Relaxed structures from a DFT study of interstitial Si in SiC (P63mc); 4H polytype

They can include metastable forms, forms that only their symmetry keeps from distorting, and reference structures, such as a clean host or a free molecule. Many lattices were held, and may come from another functional. Learned potentials proposed many of the starting structures, and made any amorphous part.

A supercell with the defect (48 C and 49 Si atoms, charge +4), relaxed in r2SCAN:
97
Lattice="9.2337 5.3311 0 -9.2337 5.3311 0 0 5.3311 10.0772" pbc="T T T"
Si -1.539 2.698 0.026
Si -9.222 5.335 0.021
Si 6.143 5.335 0.021
Si -4.647 7.983 0.025
Si -1.539 7.989 0.019
Si 1.568 7.983 0.025
C -1.539 2.667 1.921
C 1.543 2.659 1.882
C -6.163 5.331 1.882
C -3.079 5.334 1.907
C 0 5.334 1.907
C 3.084 5.331 1.883
C 6.154 5.326 1.891
C -4.624 7.996 1.896
C -1.539 8.002 1.891
C 1.545 7.996 1.896
C 4.613 7.99 1.882
C 0.001 10.657 1.891
Si 0.02 1.765 2.495
Si -4.638 4.432 2.486
Si -1.539 4.447 2.463
Si 1.56 4.432 2.486
Si 4.614 4.44 2.516
Si -6.156 7.101 2.515
Si -3.083 7.127 2.495
Si 0.005 7.127 2.495
Si 3.079 7.101 2.515
Si 6.137 7.097 2.496
Si -1.539 9.777 2.518
Si 1.542 9.771 2.516
C 1.576 4.426 4.391
C -6.154 7.105 4.412
C -3.083 7.145 4.396
C 0.006 7.144 4.395
C 3.078 7.105 4.413
C 6.127 7.083 4.396
C -4.616 9.772 4.41
C -1.538 9.775 4.414
C 1.54 9.772 4.41
C 4.581 9.758 4.391
C 0.031 12.414 4.396
C -1.539 4.441 4.467
Si -3.222 5.413 4.897
Si 0.143 5.411 4.898
Si 7.696 7.833 4.898
Si 3.103 5.336 5.031
Si -7.678 7.987 5.029
Si -4.635 8.015 5.031
Si -1.539 8.014 5.03
Si 1.556 8.015 5.031
Si 4.601 7.988 5.029
Si -3.086 10.638 5.033
Si 0.009 10.637 5.033
Si 3.053 10.668 5.031
Si -1.54 4.442 6.293
C -0.05 5.302 6.902
C -4.598 7.992 6.919
C -1.54 8.039 6.922
C 1.516 7.992 6.919
C 4.579 7.976 6.92
C -6.17 10.648 6.919
C 3.091 10.649 6.919
C 6.202 10.634 6.903
C -3.084 10.683 6.922
C 0.005 10.681 6.922
C 1.575 13.306 6.92
C -1.539 13.384 6.902
Si 1.574 6.241 7.572
Si -6.133 8.879 7.57
Si -3.086 8.912 7.572
Si 0.005 8.911 7.572
Si 3.051 8.88 7.569
Si -4.636 11.535 7.571
Si -1.54 11.511 7.575
Si 1.555 11.535 7.572
Si 4.579 11.573 7.572
Si -1.542 6.387 7.681
Si 6.008 8.805 7.679
Si 0.145 14.134 7.678
C 1.527 6.215 9.44
C 4.626 11.546 9.441
C -1.54 11.564 9.449
C -1.54 6.233 9.497
C -6.153 8.882 9.452
C -3.077 8.893 9.46
C -0.004 8.893 9.459
C 3.072 8.882 9.451
C 6.144 8.881 9.491
C -4.624 11.551 9.458
C 1.544 11.551 9.458
C 0.009 14.212 9.491
Si -4.614 7.999 10.074
Si 1.535 7.998 10.073
Si -6.159 10.655 10.076
Si -3.085 10.667 10.076
Si 0.007 10.667 10.076
Si 3.08 10.655 10.076

A supercell with the defect (48 C and 49 Si atoms, charge +4), relaxed in HSE06:
97
Lattice="9.2337 5.3311 0 -9.2337 5.3311 0 0 5.3311 10.0772" pbc="T T T"
Si -1.539 2.698 0.027
Si -9.222 5.335 0.021
Si -3.085 5.336 -0.001
Si 0.006 5.336 -0.001
Si 6.143 5.335 0.022
Si -4.647 7.983 0.025
Si -1.539 7.989 0.019
Si 1.568 7.983 0.025
C -1.539 2.667 1.923
C 1.543 2.658 1.882
C -6.163 5.331 1.882
C -3.079 5.334 1.909
C 0 5.334 1.908
C 3.085 5.331 1.882
C 6.154 5.326 1.892
C -4.624 7.996 1.896
C -1.539 8.002 1.891
C 1.545 7.996 1.897
C 4.612 7.99 1.882
C 0.001 10.657 1.892
Si 0.02 1.765 2.496
Si -4.638 4.432 2.486
Si -1.539 4.447 2.465
Si 1.56 4.432 2.486
Si 4.614 4.44 2.516
Si -6.156 7.101 2.515
Si -3.083 7.127 2.495
Si 0.005 7.127 2.495
Si 3.079 7.101 2.515
Si 6.137 7.096 2.496
Si -1.539 9.778 2.518
Si 1.542 9.771 2.516
C 1.576 4.425 4.391
C -6.153 7.104 4.412
C -3.082 7.145 4.396
C 0.005 7.144 4.396
C 3.077 7.104 4.413
C 6.126 7.083 4.397
C -4.616 9.772 4.41
C -1.538 9.775 4.414
C 1.54 9.772 4.41
C 4.581 9.757 4.391
C 0.032 12.413 4.396
C -1.539 4.441 4.47
Si -3.222 5.412 4.897
Si 0.143 5.411 4.897
Si 7.696 7.832 4.897
Si 3.103 5.336 5.03
Si -7.678 7.987 5.028
Si -4.634 8.015 5.03
Si -1.539 8.014 5.03
Si 1.556 8.015 5.03
Si 4.601 7.987 5.029
Si -3.086 10.638 5.033
Si 0.009 10.637 5.033
Si 3.053 10.667 5.03
Si -1.54 4.442 6.293
C -0.052 5.301 6.902
C -4.597 7.991 6.919
C -1.54 8.04 6.922
C 1.516 7.991 6.919
C 4.578 7.976 6.919
C -6.171 10.648 6.918
C 3.091 10.648 6.918
C 6.204 10.633 6.902
C -3.084 10.684 6.922
C 0.005 10.682 6.922
C 1.575 13.306 6.919
C -1.539 13.386 6.902
Si 1.572 6.241 7.571
Si -6.132 8.879 7.569
Si -3.086 8.913 7.572
Si 0.004 8.912 7.572
Si 3.05 8.879 7.569
Si -4.637 11.534 7.571
Si -1.54 11.513 7.574
Si 1.556 11.534 7.571
Si 4.58 11.572 7.571
Si -1.542 6.388 7.681
Si 6.007 8.805 7.679
Si 0.146 14.134 7.679
C 1.527 6.215 9.44
C 4.627 11.546 9.44
C -1.54 11.564 9.449
C -1.54 6.233 9.499
C -6.153 8.882 9.451
C -3.077 8.893 9.46
C -0.004 8.893 9.46
C 3.072 8.882 9.451
C 6.144 8.881 9.492
C -4.624 11.551 9.458
C 1.543 11.551 9.458
C 0.009 14.212 9.492
Si -4.614 7.998 10.073
Si 1.535 7.998 10.072
Si -6.16 10.655 10.075
Si 3.081 10.655 10.075

A supercell with the defect (48 C and 49 Si atoms, charge +4), relaxed in PBEsol:
97
Lattice="9.2337 5.3311 0 -9.2337 5.3311 0 0 5.3311 10.0772" pbc="T T T"
Si -1.539 2.699 0.029
Si -9.222 5.335 0.022
Si -3.085 5.336 0
Si 0.006 5.336 0
Si 6.142 5.336 0.023
Si -4.648 7.983 0.025
Si -1.539 7.989 0.02
Si 1.569 7.983 0.025
C -1.539 2.666 1.925
C 1.543 2.658 1.881
C -6.164 5.331 1.881
C -3.08 5.334 1.91
C 0.001 5.334 1.909
C 3.085 5.331 1.881
C 6.154 5.326 1.893
C -4.625 7.996 1.897
C -1.539 8.002 1.893
C 1.546 7.996 1.897
C 4.612 7.989 1.881
C 0.001 10.656 1.893
Si 0.02 1.764 2.495
Si -4.639 4.432 2.485
Si -1.539 4.447 2.468
Si 1.561 4.431 2.485
Si 4.614 4.44 2.516
Si -6.156 7.101 2.515
Si -3.083 7.128 2.495
Si 0.005 7.127 2.495
Si 3.079 7.101 2.515
Si 6.136 7.096 2.496
Si -1.539 9.778 2.519
Si 1.542 9.771 2.516
C 1.58 4.423 4.389
C -6.152 7.104 4.411
C -3.082 7.149 4.395
C 0.005 7.148 4.394
C 3.076 7.103 4.412
C 6.123 7.082 4.395
C -4.616 9.772 4.409
C -1.538 9.777 4.414
C 1.54 9.772 4.409
C 4.578 9.755 4.389
C 0.036 12.412 4.395
C -1.539 4.441 4.463
Si -3.224 5.414 4.894
Si 0.145 5.412 4.895
Si 7.696 7.831 4.895
Si 3.104 5.336 5.031
Si -7.677 7.986 5.028
Si -4.634 8.015 5.031
Si -1.539 8.015 5.031
Si 1.556 8.015 5.031
Si 4.6 7.987 5.028
Si -3.086 10.638 5.034
Si 0.009 10.637 5.034
Si 3.053 10.668 5.03
Si -1.54 4.443 6.293
C -0.047 5.304 6.903
C -4.596 7.992 6.918
C -1.541 8.043 6.92
C 1.514 7.992 6.918
C 4.575 7.974 6.917
C -6.171 10.647 6.918
C 3.091 10.648 6.918
C 6.199 10.636 6.904
C -3.085 10.685 6.922
C 0.005 10.683 6.922
C 1.579 13.304 6.917
C -1.539 13.381 6.904
Si 1.569 6.239 7.569
Si -6.132 8.878 7.569
Si -3.086 8.914 7.572
Si 0.004 8.913 7.572
Si 3.049 8.879 7.568
Si -4.638 11.534 7.571
Si -1.54 11.516 7.574
Si 1.557 11.534 7.571
Si 4.582 11.571 7.569
Si -1.543 6.39 7.684
Si 6.005 8.804 7.681
Si 0.148 14.133 7.68
C 1.526 6.214 9.44
C 4.627 11.546 9.44
C -1.541 6.233 9.503
C -6.153 8.882 9.451
C -3.077 8.893 9.461
C -0.004 8.893 9.46
C 3.072 8.882 9.451
C 6.144 8.881 9.496
C -4.624 11.551 9.458
C -1.54 11.564 9.45
C 1.543 11.551 9.459
C 0.009 14.212 9.496
Si -4.614 7.998 10.072
Si 1.535 7.998 10.072
Si -6.16 10.655 10.074
Si 3.081 10.655 10.074

A supercell with the defect (48 C and 49 Si atoms, charge +4), relaxed in RPBE:
97
Lattice="9.2337 5.3311 0 -9.2337 5.3311 0 0 5.3311 10.0772" pbc="T T T"
Si -1.539 2.699 0.028
Si -9.221 5.335 0.022
Si -3.085 5.336 0
Si 0.006 5.336 0
Si 6.142 5.336 0.022
Si -4.648 7.983 0.025
Si -1.539 7.989 0.02
Si 1.569 7.983 0.025
C -1.539 2.666 1.924
C 1.543 2.658 1.881
C -6.164 5.331 1.881
C -3.08 5.334 1.909
C 0.001 5.334 1.909
C 3.085 5.331 1.882
C 6.154 5.326 1.893
C -4.625 7.996 1.897
C -1.539 8.002 1.892
C 1.546 7.996 1.897
C 4.612 7.989 1.882
C 0.001 10.656 1.893
Si 0.02 1.765 2.496
Si -4.638 4.432 2.485
Si -1.539 4.447 2.467
Si 1.561 4.431 2.485
Si 4.614 4.44 2.516
Si -6.156 7.101 2.515
Si -3.083 7.128 2.495
Si 0.005 7.127 2.495
Si 3.079 7.101 2.515
Si 6.137 7.096 2.496
Si -1.539 9.778 2.519
Si 1.542 9.771 2.516
C 1.58 4.423 4.389
C -6.152 7.104 4.411
C -3.082 7.149 4.395
C 0.005 7.148 4.394
C 3.076 7.104 4.412
C 6.123 7.082 4.395
C -4.616 9.772 4.409
C -1.538 9.777 4.414
C 1.54 9.772 4.409
C 4.578 9.755 4.389
C 0.036 12.412 4.395
C -1.539 4.441 4.46
Si -3.223 5.413 4.894
Si 0.145 5.412 4.895
Si 7.696 7.831 4.895
Si 3.103 5.336 5.031
Si -7.677 7.986 5.028
Si -4.634 8.015 5.031
Si -1.539 8.015 5.03
Si 1.556 8.015 5.031
Si 4.6 7.987 5.028
Si -3.086 10.638 5.034
Si 0.009 10.637 5.034
Si 3.053 10.668 5.03
Si -1.54 4.443 6.292
C -0.045 5.305 6.904
C -4.596 7.992 6.918
C -1.541 8.043 6.92
C 1.514 7.992 6.918
C 4.575 7.974 6.917
C -6.171 10.647 6.918
C 3.091 10.648 6.918
C 6.197 10.637 6.904
C -3.085 10.685 6.922
C 0.005 10.683 6.922
C 1.578 13.304 6.917
C -1.539 13.379 6.904
Si 1.57 6.24 7.57
Si -6.132 8.879 7.569
Si -3.086 8.914 7.573
Si 0.004 8.913 7.572
Si 3.049 8.879 7.569
Si -4.638 11.534 7.571
Si -1.54 11.515 7.575
Si 1.556 11.534 7.572
Si 4.581 11.572 7.57
Si -1.542 6.39 7.683
Si 6.005 8.804 7.68
Si 0.147 14.133 7.68
C 1.527 6.215 9.44
C 4.626 11.546 9.44
C -1.54 6.233 9.503
C -6.153 8.882 9.451
C -3.077 8.893 9.461
C -0.004 8.893 9.46
C 3.072 8.882 9.451
C 6.145 8.881 9.496
C -4.624 11.551 9.458
C -1.54 11.564 9.45
C 1.543 11.551 9.458
C 0.009 14.212 9.496
Si -4.614 7.998 10.073
Si 1.535 7.998 10.072
Si -6.16 10.655 10.075
Si 3.081 10.655 10.075
